Relaxed structures: P63/mmc Zn(0001) on Fm-3m CaO(100)

15 cells of Zn(0001) on 8 of CaO(100), with [25-70] along [001]; the film is strained by +3.2% and −0.7% in the plane and −3.0% along its normal. The learned potential PET-MAD placed the film on the substrate, for up to three pairs of terminations. DFT then relaxed up to 6 Å on each side of the interface, with the rest of the substrate held and the rest of the film rigid, and the same atoms of each slab alone.

The interface (Ca64O64Zn75), relaxed in r2SCAN+rVV10:
203
Lattice="6.7783 6.7783 0 -6.7783 6.7783 0 0 0 43.2" pbc="T T F"
O -0.001 3.386 7.183
Ca -1.694 5.081 7.152
Ca 1.696 5.081 7.152
O -3.39 6.775 7.183
O -0.001 6.775 7.183
O 3.389 6.775 7.183
Ca -5.083 8.47 7.152
Ca -1.694 8.47 7.152
Ca 1.696 8.47 7.152
Ca 5.085 8.47 7.152
O -3.39 10.165 7.183
O -0.001 10.165 7.183
O 3.389 10.165 7.183
Ca -1.694 11.859 7.152
Ca 1.696 11.859 7.152
O -0.001 13.554 7.183
O -1.695 1.694 9.527
O 1.694 1.694 9.527
Ca -3.388 3.388 9.517
Ca 0.001 3.388 9.517
O -5.085 5.084 9.527
O -1.695 5.084 9.527
O 1.694 5.084 9.527
O 5.083 5.084 9.527
Ca -6.778 6.777 9.517
Ca -3.389 6.777 9.517
Ca 0.001 6.777 9.517
Ca 3.39 6.777 9.517
O -1.695 8.473 9.527
O 1.694 8.473 9.527
Ca -3.388 10.166 9.517
Ca 0.001 10.166 9.517
O 0 0 11.909
Ca -1.695 1.695 11.909
Ca 1.695 1.695 11.909
O -3.389 3.389 11.909
O 0 3.389 11.909
O 3.389 3.389 11.909
Ca -5.084 5.084 11.909
Ca -1.695 5.084 11.909
Ca 1.695 5.084 11.909
Ca 5.084 5.084 11.909
O -3.389 6.778 11.909
O 0 6.778 11.909
O 3.389 6.778 11.909
Ca -1.695 8.473 11.909
Ca 1.695 8.473 11.909
O 0 10.168 11.909
Ca 0 0 14.306
O -1.695 1.695 14.306
O 1.695 1.695 14.306
Ca -3.389 3.389 14.306
Ca 0 3.389 14.306
Ca 3.389 3.389 14.306
O -5.084 5.084 14.306
O -1.695 5.084 14.306
O 1.695 5.084 14.306
O 5.084 5.084 14.306
Ca -3.389 6.778 14.306
Ca 0 6.778 14.306
Ca 3.389 6.778 14.306
O -1.695 8.473 14.306
O 1.695 8.473 14.306
Ca 0 10.168 14.306
O 0 0 16.702
Ca -1.695 1.695 16.702
Ca 1.695 1.695 16.702
O -3.389 3.389 16.702
O 0 3.389 16.702
O 3.389 3.389 16.702
Ca -5.084 5.084 16.702
Ca -1.695 5.084 16.702
Ca 1.695 5.084 16.702
Ca 5.084 5.084 16.702
O -3.389 6.778 16.702
O 0 6.778 16.702
O 3.389 6.778 16.702
Ca -1.695 8.473 16.702
Ca 1.695 8.473 16.702
O 0 10.168 16.702
Ca 0 0 19.099
O -1.695 1.695 19.099
O 1.695 1.695 19.099
Ca -3.389 3.389 19.099
Ca 0 3.389 19.099
Ca 3.389 3.389 19.099
O -5.084 5.084 19.099
O -1.695 5.084 19.099
O 1.695 5.084 19.099
O 5.084 5.084 19.099
Ca -3.389 6.778 19.099
Ca 0 6.778 19.099
Ca 3.389 6.778 19.099
O -1.695 8.473 19.099
O 1.695 8.473 19.099
Ca 0 10.168 19.099
O -0.016 0.019 21.491
Ca -1.694 1.699 21.503
Ca 1.694 1.695 21.469
O -3.373 3.396 21.498
O -0.015 3.396 21.5
Ca -1.694 5.083 21.508
Ca 1.714 5.083 21.463
Ca 5.084 5.083 21.481
O -3.373 6.771 21.498
O -0.015 6.771 21.5
O 3.406 6.797 21.491
Ca -1.694 8.467 21.503
Ca 1.694 8.472 21.469
O -3.372 10.149 21.491
O -0.016 10.148 21.491
Ca 1.674 11.862 21.462
O 1.695 1.696 23.735
O 1.731 5.083 23.737
O 1.694 8.471 23.735
O 1.658 11.862 23.734
O -1.693 11.862 23.756
Ca 0.105 3.39 23.866
Ca 3.382 3.42 23.898
O -1.696 5.083 23.939
Ca 3.382 6.746 23.898
Ca -3.494 6.777 23.859
Ca 0.105 6.777 23.865
Ca 0.009 10.198 23.897
Ca 3.284 10.167 23.859
Ca 0.009 13.525 23.897
O -1.695 1.763 23.985
O -1.695 8.402 23.986
Zn -1.712 5.082 25.992
Zn -1.699 2.065 26.056
Zn -1.699 8.095 26.057
Zn 2.691 5.079 26.926
Zn 0.684 11.857 26.93
Zn 0.582 0.993 26.985
Zn 0.37 3.691 27.017
Zn 5.082 6.382 26.991
Zn -3.793 6.472 26.996
Zn 0.371 6.467 27.017
Zn 2.803 7.759 26.979
Zn -3.977 9.177 26.978
Zn 0.583 9.164 26.985
Zn 2.986 10.465 26.996
Zn -1.696 10.554 26.992
Zn -0.181 2.36 29.246
Zn -2.375 3.719 29.238
Zn 2.092 3.723 29.249
Zn -4.634 5.078 29.215
Zn -0.194 5.078 29.226
Zn 4.355 5.078 29.243
Zn -2.375 6.438 29.238
Zn 2.092 6.433 29.249
Zn -4.649 7.787 29.234
Zn -0.181 7.796 29.246
Zn 4.379 7.803 29.224
Zn -2.4 9.131 29.223
Zn 2.13 9.148 29.234
Zn -0.152 10.498 29.262
Zn -0.152 13.214 29.262
Zn 0.588 1.011 31.479
Zn -1.672 2.366 31.479
Zn 0.588 3.722 31.479
Zn -1.672 5.078 31.479
Zn 2.847 5.078 31.479
Zn -3.931 6.433 31.479
Zn 0.588 6.433 31.479
Zn 5.107 6.433 31.479
Zn -1.672 7.789 31.479
Zn 2.847 7.789 31.479
Zn -3.931 9.145 31.479
Zn 0.588 9.145 31.479
Zn -1.672 10.5 31.479
Zn 2.847 10.5 31.479
Zn 0.588 11.856 31.479
Zn -0.169 2.369 33.729
Zn -2.428 3.725 33.729
Zn 2.091 3.725 33.729
Zn -4.688 5.08 33.729
Zn -0.169 5.08 33.729
Zn 4.35 5.08 33.729
Zn -2.428 6.436 33.729
Zn 2.091 6.436 33.729
Zn -4.688 7.792 33.729
Zn -0.169 7.792 33.729
Zn 4.35 7.792 33.729
Zn -2.428 9.147 33.729
Zn 2.091 9.147 33.729
Zn -0.169 10.503 33.729
Zn -0.169 13.214 33.729
Zn 0.581 1.014 36.066
Zn -1.679 2.369 36.066
Zn 0.581 3.725 36.066
Zn -1.679 5.081 36.066
Zn 2.84 5.081 36.066
Zn -3.938 6.436 36.066
Zn 0.581 6.436 36.066
Zn 5.1 6.436 36.066
Zn -1.679 7.792 36.066
Zn 2.84 7.792 36.066
Zn -3.938 9.148 36.066
Zn 0.581 9.148 36.066
Zn -1.679 10.504 36.066
Zn 2.84 10.504 36.066
Zn 0.581 11.859 36.066

The strained slab of P63/mmc Zn(0001) alone (Zn75), relaxed in r2SCAN+rVV10:
75
Lattice="6.7783 6.7783 0 -6.7783 6.7783 0 0 0 22.4" pbc="T T F"
Zn 0.598 1.006 6.615
Zn -1.662 2.361 6.615
Zn 0.598 3.717 6.615
Zn -1.662 5.073 6.615
Zn 2.857 5.073 6.615
Zn -3.921 6.428 6.615
Zn 0.598 6.428 6.615
Zn 5.117 6.428 6.615
Zn -1.662 7.784 6.615
Zn 2.857 7.784 6.615
Zn -3.921 9.14 6.615
Zn 0.598 9.14 6.615
Zn -1.662 10.495 6.615
Zn 2.857 10.495 6.615
Zn 0.598 11.851 6.615
Zn -0.152 2.361 8.952
Zn -2.411 3.717 8.952
Zn 2.108 3.717 8.952
Zn -4.671 5.072 8.952
Zn -0.152 5.072 8.952
Zn 4.367 5.072 8.952
Zn -2.411 6.428 8.952
Zn 2.108 6.428 8.952
Zn -4.671 7.784 8.952
Zn -0.152 7.784 8.952
Zn 4.367 7.784 8.952
Zn -2.411 9.139 8.952
Zn 2.108 9.139 8.952
Zn -0.152 10.495 8.952
Zn -0.152 13.207 8.952
Zn 0.606 1.002 11.198
Zn -1.654 2.358 11.198
Zn 0.606 3.714 11.198
Zn -1.654 5.069 11.198
Zn 2.865 5.069 11.198
Zn -3.913 6.425 11.198
Zn 0.606 6.425 11.198
Zn 5.125 6.425 11.198
Zn -1.654 7.781 11.198
Zn 2.865 7.781 11.198
Zn -3.913 9.136 11.198
Zn 0.606 9.136 11.198
Zn -1.654 10.492 11.198
Zn 2.865 10.492 11.198
Zn 0.606 11.848 11.198
Zn -0.151 2.361 13.447
Zn -2.41 3.716 13.447
Zn 2.109 3.716 13.447
Zn -4.67 5.072 13.447
Zn -0.151 5.072 13.447
Zn 4.368 5.072 13.447
Zn -2.41 6.428 13.447
Zn 2.109 6.428 13.447
Zn -4.67 7.783 13.447
Zn -0.151 7.783 13.447
Zn 4.368 7.783 13.447
Zn -2.41 9.139 13.447
Zn 2.109 9.139 13.447
Zn -0.151 10.495 13.447
Zn -0.151 13.206 13.447
Zn 0.599 1.005 15.785
Zn -1.661 2.361 15.785
Zn 0.599 3.717 15.785
Zn -1.661 5.072 15.785
Zn 2.858 5.072 15.785
Zn -3.92 6.428 15.785
Zn 0.599 6.428 15.785
Zn 5.118 6.428 15.785
Zn -1.661 7.784 15.785
Zn 2.858 7.784 15.785
Zn -3.92 9.139 15.785
Zn 0.599 9.139 15.785
Zn -1.661 10.495 15.785
Zn 2.858 10.495 15.785
Zn 0.599 11.851 15.785
